Relaxed structures: Cm ScAl3N4(010) [wurtzite (11-20)] on 4H SiC(11-20)

1 cell of ScAl3N4(010) on 1 of SiC(11-20), with [001] along [1-100]; the film is strained by −0.5% and −4.8% in the plane and +2.5% along its normal. The learned potential PET-MAD placed the film on the substrate, for up to three pairs of terminations. DFT then relaxed up to 6 Å on each side of the interface, with the rest of the substrate held and the rest of the film rigid, and the same atoms of each slab alone.

The interface (36 Al, 48 C, 48 N, 12 Sc and 48 Si atoms), relaxed in r2SCAN+rVV10:
192
Lattice="5.3243 0 0 0 10.0628 0 0 0 50.4" pbc="T T F"
C 2.645 1.851 6.797
C 2.679 6.88 6.801
C 0.902 4.351 6.878
C 4.418 9.383 6.88
Si 2.85 0.123 7.039
Si 2.468 5.153 7.042
Si 1.081 2.62 7.066
Si 4.242 7.652 7.068
C 5.302 1.866 8.335
Si 3.545 2.509 8.288
C 3.55 4.388 8.332
Si 5.302 5.022 8.313
C 0.02 6.898 8.335
Si 1.777 7.544 8.288
C 1.769 9.423 8.332
Si 0.018 10.053 8.316
C 2.665 1.886 9.873
Si 0.885 2.518 9.903
C 0.871 4.41 9.884
Si 2.649 5.029 9.899
C 2.658 6.919 9.871
Si 4.438 7.549 9.903
C 4.45 9.441 9.887
Si 2.672 10.06 9.899
C 5.322 1.882 11.424
Si 3.547 2.513 11.417
C 3.547 4.406 11.421
Si 5.322 5.027 11.423
C 0.002 6.913 11.424
Si 1.776 7.545 11.417
C 1.777 9.437 11.421
Si 0.002 10.059 11.423
C 2.662 1.884 12.958
Si 0.887 2.515 12.958
C 0.887 4.407 12.958
Si 2.662 5.03 12.958
C 2.662 6.916 12.958
Si 4.437 7.546 12.958
C 4.437 9.438 12.958
Si 2.662 10.062 12.958
C 0 1.884 14.495
Si 3.549 2.515 14.495
C 3.549 4.407 14.495
Si 0 5.03 14.495
C 0 6.916 14.495
Si 1.775 7.546 14.495
C 1.775 9.438 14.495
Si 0 10.062 14.495
C 2.662 1.884 16.032
Si 0.887 2.515 16.032
C 0.887 4.407 16.032
Si 2.662 5.03 16.032
C 2.662 6.916 16.032
Si 4.437 7.546 16.032
C 4.437 9.438 16.032
Si 2.662 10.062 16.032
C 0 1.884 17.569
Si 3.549 2.515 17.569
C 3.549 4.407 17.569
Si 0 5.03 17.569
C 0 6.916 17.569
Si 1.775 7.546 17.569
C 1.775 9.438 17.569
Si 0 10.062 17.569
C 2.654 1.879 19.107
Si 0.879 2.513 19.111
C 0.882 4.406 19.111
Si 2.654 5.035 19.079
C 2.673 6.92 19.114
Si 4.452 7.545 19.115
C 4.446 9.438 19.114
Si 2.667 10.056 19.11
Si 3.532 2.518 20.638
C 3.527 4.412 20.584
Si 5.301 5.026 20.644
C 5.309 1.888 20.652
C 0.03 6.911 20.655
Si 1.805 7.55 20.667
C 1.791 9.433 20.654
Si 0.013 10.061 20.651
Si 2.625 5.042 22.1
C 2.611 1.846 22.174
Si 0.858 2.51 22.209
C 0.872 4.397 22.202
C 2.725 6.931 22.23
Si 4.516 7.543 22.214
C 4.478 9.432 22.203
Si 2.686 10.035 22.199
C 3.538 4.332 23.449
Si 3.519 2.524 23.617
Si 0.076 0.024 23.713
C 5.286 1.881 23.717
Si 5.232 5.041 23.692
C 0.13 6.89 23.745
Si 1.879 7.584 23.797
C 1.832 9.473 23.773
N 4.618 9.49 25.178
Al 2.898 0.136 25.318
N 2.785 7.116 25.349
N 3.148 2.09 25.414
N 5.224 4.53 25.438
Sc 3.062 5.028 25.351
Al 4.634 7.625 25.357
Al 5.081 2.645 25.528
Sc 0.282 0.03 26.911
N 0.274 7.127 27.021
Al 2.098 7.721 27.02
N 2.266 9.613 27.019
N 0.452 2.078 27.135
Al 2.251 2.588 27.057
N 2.187 4.44 27.063
Al 0.491 5.19 27.061
N 4.756 9.499 28.619
Al 3.044 0.12 28.651
N 3.107 2.05 28.687
Al 4.915 2.68 28.699
N 5.025 4.577 28.665
Sc 3.07 5.131 28.683
N 2.956 7.198 28.65
Al 4.787 7.652 28.669
Sc 0.343 0.095 30.28
N 0.378 2.155 30.333
Al 2.202 2.599 30.312
N 2.128 4.456 30.308
Al 0.425 5.156 30.308
N 0.372 7.098 30.298
Al 2.185 7.733 30.304
N 2.305 9.621 30.302
Al 3.071 0.114 31.944
N 3.064 2.059 31.943
Al 4.871 2.7 31.943
N 4.979 4.597 31.944
Sc 3.021 5.14 31.944
N 3.02 7.207 31.943
Al 4.851 7.642 31.943
N 4.774 9.492 31.945
Sc 0.359 0.109 33.585
N 0.358 2.175 33.584
Al 2.189 2.611 33.584
N 2.112 4.46 33.586
Al 0.409 5.145 33.585
N 0.402 7.091 33.584
Al 2.209 7.731 33.584
N 2.317 9.628 33.585
Al 3.071 0.114 35.226
N 3.064 2.059 35.225
Al 4.871 2.7 35.225
N 4.979 4.597 35.226
Sc 3.021 5.14 35.226
N 3.02 7.207 35.226
Al 4.851 7.642 35.225
N 4.774 9.492 35.227
Sc 0.359 0.109 36.867
N 0.358 2.175 36.867
Al 2.189 2.611 36.866
N 2.112 4.46 36.868
Al 0.409 5.145 36.867
N 0.402 7.091 36.867
Al 2.209 7.731 36.866
N 2.317 9.628 36.867
Al 3.071 0.114 38.508
N 3.064 2.059 38.508
Al 4.871 2.7 38.508
N 4.979 4.597 38.508
Sc 3.021 5.14 38.508
N 3.02 7.207 38.508
Al 4.851 7.642 38.508
N 4.774 9.492 38.509
N 0.347 2.152 40.113
Al 2.165 2.614 40.105
Al 0.425 5.144 40.138
N 0.391 7.092 40.128
Al 2.196 7.724 40.096
Sc 0.337 0.091 40.189
N 2.142 4.474 40.2
N 2.306 9.62 40.152
N 3.028 2.064 41.747
N 3.032 7.15 41.702
Al 3.027 0.126 41.826
Al 4.841 2.618 41.767
N 4.999 4.521 41.778
Al 4.82 7.646 41.753
Sc 3.058 5.082 41.908
N 4.757 9.5 41.89
Al 2.028 7.825 43.068
Al 1.953 2.671 43.163
Al 0.574 5.238 43.22
N 0.323 1.957 43.286
N 0.414 7.041 43.28
N 2.216 9.579 43.395
Sc 0.262 0.017 43.639
N 2.116 4.41 43.583

The strained slab of Cm ScAl3N4(010) [wurtzite (11-20)] alone (36 Al, 48 N and 12 Sc atoms), relaxed in r2SCAN+rVV10:
96
Lattice="5.3243 0 0 0 10.0628 0 0 0 32" pbc="T T F"
Sc 2.909 5.018 6.753
N 4.77 9.399 6.801
N 4.861 4.517 7.023
N 3.077 1.967 7.13
N 2.986 6.942 7.14
Al 3.225 0.167 7.166
Al 4.613 7.662 7.245
Al 4.686 2.761 7.346
Sc 0.392 0.014 8.486
N 2.086 4.429 8.503
Al 0.366 5.13 8.578
Al 2.173 7.622 8.647
N 2.33 9.521 8.625
N 0.367 2.076 8.715
Al 2.155 2.58 8.652
N 0.361 7.063 8.667
Sc 3.009 5.085 10.182
N 4.796 9.476 10.191
Al 3.08 0.093 10.26
N 3.053 2.039 10.288
Al 4.865 2.659 10.324
N 4.979 4.552 10.259
N 3.002 7.148 10.3
Al 4.818 7.616 10.296
Sc 0.358 0.062 11.874
N 0.364 2.127 11.928
Al 2.184 2.591 11.915
N 2.125 4.449 11.872
Al 0.41 5.135 11.891
N 0.391 7.077 11.907
Al 2.203 7.698 11.909
N 2.32 9.592 11.894
Al 3.07 0.09 13.537
N 3.064 2.035 13.536
Al 4.87 2.676 13.536
N 4.978 4.573 13.537
Sc 3.02 5.116 13.537
N 3.019 7.183 13.536
Al 4.85 7.619 13.536
N 4.773 9.468 13.537
Sc 0.358 0.085 15.178
N 0.357 2.151 15.177
Al 2.188 2.587 15.177
N 2.111 4.436 15.178
Al 0.408 5.122 15.178
N 0.401 7.067 15.177
Al 2.208 7.707 15.177
N 2.316 9.605 15.178
Al 3.07 0.09 16.819
N 3.064 2.035 16.818
Al 4.87 2.676 16.818
N 4.978 4.573 16.819
Sc 3.02 5.116 16.819
N 3.019 7.183 16.819
Al 4.85 7.619 16.818
N 4.773 9.468 16.82
Sc 0.358 0.085 18.46
N 0.357 2.151 18.46
Al 2.188 2.587 18.459
N 2.111 4.436 18.461
Al 0.408 5.122 18.46
N 0.401 7.067 18.459
Al 2.208 7.707 18.459
N 2.316 9.605 18.46
Al 3.07 0.09 20.101
N 3.064 2.035 20.101
Al 4.87 2.676 20.101
N 4.978 4.573 20.101
Sc 3.02 5.116 20.101
N 3.019 7.183 20.101
Al 4.85 7.619 20.1
N 4.773 9.468 20.102
N 0.346 2.129 21.706
Al 2.164 2.59 21.698
Al 0.424 5.12 21.732
N 0.39 7.068 21.721
Al 2.195 7.7 21.689
N 2.305 9.596 21.745
Sc 0.336 0.067 21.782
N 2.141 4.45 21.793
N 3.027 2.041 23.34
N 3.031 7.127 23.295
Al 4.819 7.622 23.346
Al 3.026 0.102 23.419
Al 4.84 2.594 23.36
N 4.998 4.497 23.371
Sc 3.057 5.058 23.501
N 4.756 9.476 23.483
Al 2.027 7.802 24.661
Al 1.952 2.648 24.755
Al 0.573 5.214 24.813
N 0.322 1.933 24.879
N 0.413 7.017 24.873
N 2.215 9.555 24.988
N 2.115 4.386 25.176
Sc 0.262 10.056 25.232
